Relaxed structures from a DFT study of N(CH3)2 adsorbed on Al/Ir-terminated IrAl(110)

They can include metastable forms and reference structures, such as a clean host or a free molecule. Learned potentials proposed many of the starting structures, and made any amorphous part.

A slab (Al32C2H6Ir32N), relaxed in rev-vdW-DF2 with the first 32 atoms held:
73
Lattice="10.4141 0 0 -3.4714 9.8185 0 0 0 22.5" pbc="T T F"
Ir 0.868 1.227 6
Al 3.471 1.227 6
Ir 6.075 1.227 6
Al 8.678 1.227 6
Al 0 3.682 6
Ir 2.603 3.682 6
Al 5.207 3.682 6
Ir 7.81 3.682 6
Ir -0.868 6.136 6
Al 1.736 6.136 6
Ir 4.339 6.136 6
Al 6.943 6.136 6
Al -1.736 8.591 6
Ir 0.868 8.591 6
Al 3.471 8.591 6
Ir 6.075 8.591 6
Al 0 0 8.126
Ir 2.603 0 8.126
Al 5.207 0 8.126
Ir 7.81 0 8.126
Ir -0.868 2.455 8.126
Al 1.736 2.455 8.126
Ir 4.339 2.455 8.126
Al 6.943 2.455 8.126
Al -1.736 4.909 8.126
Ir 0.868 4.909 8.126
Al 3.471 4.909 8.126
Ir 6.075 4.909 8.126
Ir -2.603 7.364 8.126
Al 0 7.364 8.126
Ir 2.603 7.364 8.126
Al 5.207 7.364 8.126
Ir 0.866 1.239 10.188
Ir 6.106 1.217 10.215
Ir 2.602 3.68 10.195
Ir 7.806 3.684 10.205
Ir -0.874 6.136 10.191
Ir 4.336 6.148 10.21
Ir 0.864 8.593 10.191
Ir 6.05 8.597 10.221
Al 3.478 1.233 10.271
Al 8.669 1.226 10.315
Al -0.006 3.686 10.262
Al 5.208 3.686 10.271
Al 1.719 6.115 10.255
Al 6.931 6.136 10.283
Al -1.739 8.593 10.254
Al 3.476 8.592 10.286
Ir 2.534 7.334 12.232
Ir 2.591 0.004 12.267
Ir -0.85 2.495 12.286
Ir 4.332 2.478 12.273
Ir 0.839 4.892 12.279
Ir 6.049 4.918 12.293
Ir 7.797 7.391 12.257
Al 0.009 0.049 12.371
Ir 4.224 9.798 12.379
Al 5.145 0.029 12.463
Al 1.75 2.467 12.544
Al 6.944 2.46 12.522
Al 3.447 4.907 12.505
Al 8.654 4.938 12.528
Al -0.042 7.348 12.51
Al 5.247 7.347 12.735
N 4.795 8.612 14.193
H 2.859 7.733 14.452
H 6.779 9.312 14.604
C 3.632 8.271 15.04
C 5.797 9.204 15.095
H 8.945 0.376 15.455
H 3.169 9.177 15.469
H 3.95 7.604 15.863
H 5.962 8.536 15.96

A slab (Al32C2H6Ir32N), relaxed in rev-vdW-DF2 with the first 32 atoms held:
73
Lattice="10.4141 0 0 -3.4714 9.8185 0 0 0 22.5" pbc="T T F"
Ir 0.868 1.227 6
Al 3.471 1.227 6
Ir 6.075 1.227 6
Al 8.678 1.227 6
Al 0 3.682 6
Ir 2.603 3.682 6
Al 5.207 3.682 6
Ir 7.81 3.682 6
Ir -0.868 6.136 6
Al 1.736 6.136 6
Ir 4.339 6.136 6
Al 6.943 6.136 6
Al -1.736 8.591 6
Ir 0.868 8.591 6
Al 3.471 8.591 6
Ir 6.075 8.591 6
Al 0 0 8.126
Ir 2.603 0 8.126
Al 5.207 0 8.126
Ir 7.81 0 8.126
Ir -0.868 2.455 8.126
Al 1.736 2.455 8.126
Ir 4.339 2.455 8.126
Al 6.943 2.455 8.126
Al -1.736 4.909 8.126
Ir 0.868 4.909 8.126
Al 3.471 4.909 8.126
Ir 6.075 4.909 8.126
Ir -2.603 7.364 8.126
Al 0 7.364 8.126
Ir 2.603 7.364 8.126
Al 5.207 7.364 8.126
Ir 0.864 1.224 10.197
Ir 6.069 1.231 10.196
Ir 2.551 3.719 10.223
Ir 7.81 3.677 10.197
Ir -0.809 6.095 10.226
Ir 4.341 6.142 10.196
Ir 0.872 8.593 10.197
Ir 6.081 8.586 10.195
Al 3.469 1.233 10.272
Al 8.67 1.215 10.265
Al -0.009 3.666 10.309
Al 5.201 3.682 10.272
Al 6.954 6.136 10.271
Al 1.747 6.15 10.309
Al -1.732 8.581 10.271
Al 3.48 8.603 10.265
Ir 9.514 2.405 12.281
Ir 4.323 2.466 12.27
Ir 6.079 4.909 12.278
Ir -2.581 7.348 12.271
Ir 2.639 7.411 12.281
Ir -0.867 9.815 12.278
Ir 4.341 9.817 12.283
Al 1.735 2.402 12.44
Al 3.521 4.927 12.439
Al 8.637 4.887 12.448
Al 0.007 7.41 12.448
Al 5.213 0.033 12.537
Al 6.913 2.438 12.537
Ir 0.876 4.904 12.486
Al 5.242 7.38 12.536
Al 6.94 9.78 12.536
N 0.909 4.88 14.475
H -0.434 3.268 14.741
H 1.99 6.679 14.743
C 0.356 3.809 15.283
C 1.744 5.751 15.281
H 1.146 3.072 15.548
H 2.703 5.247 15.535
H -0.052 4.213 16.228
H 1.237 5.997 16.232
